Relaxed surfaces of ScRh2Ge (I4/mmm)

Miller indices refer to the conventional cell with roughly a = 4.2 Å, c = 6.9 Å. A slab's termination, or an adsorbate's site, needn't be the most stable one. Unless it was free, the lattice is the bulk crystal's, which may come from another functional.

A (112) slab (4 Ge, 8 Rh and 4 Sc atoms), relaxed in RPBE:
16
Lattice="4.5874 0 0 0 5.9802 0 0 0 21.7029" pbc="T T F"
Sc 0.499 0 7.355
Ge 0.497 2.99 7.46
Rh 2.79 1.574 7.641
Rh 2.79 4.406 7.641
Ge 2.803 0 9.658
Rh 0.502 1.488 9.688
Rh 0.502 4.492 9.688
Sc 2.798 2.99 9.785
Sc 0.529 0 11.918
Rh 2.825 1.502 12.015
Ge 0.525 2.99 12.045
Rh 2.825 4.478 12.015
Rh 0.538 1.416 14.062
Rh 0.538 4.564 14.062
Ge 2.831 0 14.243
Sc 2.829 2.99 14.348

A (112) slab with C added as an adsorbate (1 C, 8 Ge, 16 Rh and 8 Sc atoms), relaxed in RPBE with the first 16 atoms held:
33
Lattice="4.5874 5.9802 0 -4.5874 5.9802 0 0 0 21.7029" pbc="T T F"
Sc -4.088 5.98 6.105
Sc 0.499 5.98 6.105
Ge 0.497 2.99 6.21
Ge 0.497 8.97 6.21
Rh -1.798 4.406 6.391
Rh 2.79 4.406 6.391
Rh -1.798 7.555 6.391
Rh 2.79 7.555 6.391
Rh 0.502 1.488 8.438
Rh 0.502 4.492 8.438
Ge -1.785 5.98 8.408
Ge 2.803 5.98 8.408
Rh 0.502 7.469 8.438
Rh 0.502 10.472 8.438
Sc -1.789 2.99 8.535
Sc -1.789 8.97 8.535
Ge 0.723 2.99 10.734
Sc 0.787 5.948 10.686
Sc -3.8 6.013 10.686
Rh -1.568 4.477 10.827
Rh 3.203 4.466 10.804
Rh -1.385 7.494 10.804
Rh 3.02 7.483 10.827
Ge 0.758 8.97 10.765
Rh 0.967 1.515 12.789
Rh 0.967 4.465 12.789
Ge -1.325 5.993 13.022
Ge 3.262 5.968 13.022
Rh -3.605 4.785 13.126
Rh 0.982 7.176 13.126
Sc -1.273 2.99 13.154
Sc -1.404 8.97 13.16
C 0.964 8.97 13.6

A (112) slab with C added as an adsorbate (1 C, 8 Ge, 16 Rh and 8 Sc atoms), relaxed in RPBE with the first 16 atoms held:
33
Lattice="4.5874 5.9802 0 -4.5874 5.9802 0 0 0 21.7029" pbc="T T F"
Sc -4.088 5.98 6.105
Sc 0.499 5.98 6.105
Ge 0.497 2.99 6.21
Ge 0.497 8.97 6.21
Rh -1.798 4.406 6.391
Rh 2.79 4.406 6.391
Rh -1.798 7.555 6.391
Rh 2.79 7.555 6.391
Rh 0.502 1.488 8.438
Rh 0.502 4.492 8.438
Ge -1.785 5.98 8.408
Ge 2.803 5.98 8.408
Rh 0.502 7.469 8.438
Rh 0.502 10.472 8.438
Sc -1.789 2.99 8.535
Sc -1.789 8.97 8.535
Sc 0.293 5.98 10.629
Sc -4.304 5.98 10.697
Ge 0.316 2.971 10.778
Rh 2.578 4.434 10.791
Rh -2.05 4.485 10.834
Rh -2.05 7.476 10.834
Rh 2.578 7.526 10.791
Ge 0.316 8.99 10.778
Rh 0.279 4.49 12.807
Rh 0.279 7.47 12.807
Rh 0.012 1.416 12.94
Ge 2.371 5.98 12.901
Rh 0.012 10.545 12.94
Ge -1.679 5.98 12.991
Sc -2.15 3.048 13.203
Sc -2.15 8.913 13.203
C -3.498 5.98 13.768

A (112) slab (8 Ge, 16 Rh and 8 Sc atoms), relaxed in RPBE with the first 16 atoms held:
32
Lattice="4.5874 5.9802 0 -4.5874 5.9802 0 0 0 21.7029" pbc="T T F"
Sc -4.088 5.98 6.105
Sc 0.499 5.98 6.105
Ge 0.497 2.99 6.21
Ge 0.497 8.97 6.21
Rh -1.798 4.406 6.391
Rh 2.79 4.406 6.391
Rh -1.798 7.555 6.391
Rh 2.79 7.555 6.391
Rh 0.502 1.488 8.438
Rh 0.502 4.492 8.438
Ge -1.785 5.98 8.408
Ge 2.803 5.98 8.408
Rh 0.502 7.469 8.438
Rh 0.502 10.472 8.438
Sc -1.789 2.99 8.535
Sc -1.789 8.97 8.535
Sc -3.984 5.98 10.666
Sc 0.603 5.98 10.666
Ge 0.582 2.99 10.8
Rh -1.68 4.479 10.77
Rh 2.906 4.478 10.769
Rh -1.682 7.483 10.769
Rh 2.907 7.482 10.77
Ge 0.584 8.97 10.799
Rh 0.639 1.415 12.813
Rh 0.639 4.566 12.813
Rh 0.639 7.396 12.813
Rh 0.639 10.544 12.813
Ge -1.66 5.98 12.991
Ge 2.927 5.98 12.991
Sc -1.669 2.99 13.1
Sc -1.668 8.97 13.101

A (112) slab with CH3 added as an adsorbate (1 C, 8 Ge, 3 H, 16 Rh and 8 Sc atoms), relaxed in RPBE with the first 16 atoms held:
36
Lattice="4.5874 5.9802 0 -4.5874 5.9802 0 0 0 21.7029" pbc="T T F"
Sc -4.088 5.98 6.105
Sc 0.499 5.98 6.105
Ge 0.497 2.99 6.21
Ge 0.497 8.97 6.21
Rh -1.798 4.406 6.391
Rh 2.79 4.406 6.391
Rh -1.798 7.555 6.391
Rh 2.79 7.555 6.391
Rh 0.502 1.488 8.438
Rh 0.502 4.492 8.438
Ge -1.785 5.98 8.408
Ge 2.803 5.98 8.408
Rh 0.502 7.469 8.438
Rh 0.502 10.472 8.438
Sc -1.789 2.99 8.535
Sc -1.789 8.97 8.535
Sc 0.627 5.994 10.648
Sc -3.957 5.989 10.702
Ge 0.613 3.003 10.799
Rh -1.652 4.475 10.768
Rh 2.94 4.474 10.755
Rh -1.695 7.486 10.781
Rh 2.964 7.485 10.782
Ge 0.617 8.992 10.793
Rh 0.672 4.592 12.784
Rh 0.688 7.422 12.794
Rh 0.695 10.583 12.824
Rh 0.781 1.602 12.948
Ge 2.921 5.937 12.921
Ge -1.601 5.992 12.971
Sc -1.581 8.992 13.133
Sc -1.604 2.984 13.16
C 0.014 2.105 14.98
H -1.07 2.238 15.231
H 0.267 1.179 15.513
H 0.533 2.943 15.466

A (112) slab with CH3 added as an adsorbate (1 C, 8 Ge, 3 H, 16 Rh and 8 Sc atoms), relaxed in RPBE with the first 16 atoms held:
36
Lattice="4.5874 5.9802 0 -4.5874 5.9802 0 0 0 21.7029" pbc="T T F"
Sc -4.088 5.98 6.105
Sc 0.499 5.98 6.105
Ge 0.497 2.99 6.21
Ge 0.497 8.97 6.21
Rh -1.798 4.406 6.391
Rh 2.79 4.406 6.391
Rh -1.798 7.555 6.391
Rh 2.79 7.555 6.391
Rh 0.502 1.488 8.438
Rh 0.502 4.492 8.438
Ge -1.785 5.98 8.408
Ge 2.803 5.98 8.408
Rh 0.502 7.469 8.438
Rh 0.502 10.472 8.438
Sc -1.789 2.99 8.535
Sc -1.789 8.97 8.535
Sc -3.957 5.982 10.674
Sc 0.63 5.978 10.674
Ge 0.616 2.99 10.795
Rh -1.633 4.477 10.771
Rh 2.918 4.478 10.771
Rh -1.67 7.482 10.771
Rh 2.954 7.484 10.771
Ge 0.612 8.97 10.787
Rh 0.666 7.384 12.808
Rh 0.666 10.557 12.808
Rh 0.702 1.494 12.866
Rh 0.702 4.486 12.866
Ge -1.637 5.991 12.961
Ge 2.95 5.969 12.961
Sc -1.676 2.99 13.122
Sc -1.577 8.97 13.115
C 0.152 2.99 14.824
H 0.641 2.104 15.266
H -0.869 2.99 15.276
H 0.641 3.876 15.266

A (112) slab with CH3 added as an adsorbate (1 C, 8 Ge, 3 H, 16 Rh and 8 Sc atoms), relaxed in RPBE with the first 16 atoms held:
36
Lattice="4.5874 5.9802 0 -4.5874 5.9802 0 0 0 21.7029" pbc="T T F"
Sc -4.088 5.98 6.105
Sc 0.499 5.98 6.105
Ge 0.497 2.99 6.21
Ge 0.497 8.97 6.21
Rh -1.798 4.406 6.391
Rh 2.79 4.406 6.391
Rh -1.798 7.555 6.391
Rh 2.79 7.555 6.391
Rh 0.502 1.488 8.438
Rh 0.502 4.492 8.438
Ge -1.785 5.98 8.408
Ge 2.803 5.98 8.408
Rh 0.502 7.469 8.438
Rh 0.502 10.472 8.438
Sc -1.789 2.99 8.535
Sc -1.789 8.97 8.535
Sc -4.06 5.98 10.659
Sc 0.528 5.98 10.66
Ge 0.549 2.99 10.784
Rh -1.763 4.467 10.757
Rh 2.824 4.467 10.759
Rh -1.764 7.492 10.758
Rh 2.824 7.493 10.756
Ge 0.496 8.97 10.785
Rh 0.535 1.424 12.781
Rh 0.536 4.556 12.78
Rh 0.538 7.405 12.781
Rh 0.537 10.536 12.781
Ge -1.759 5.982 12.943
Ge 2.828 5.978 12.944
Sc -1.761 2.989 13.106
Sc -1.76 8.969 13.583
C -1.761 8.965 15.787
H 1.943 3.509 16.193
H -1.77 7.94 16.197
H -0.868 9.474 16.194
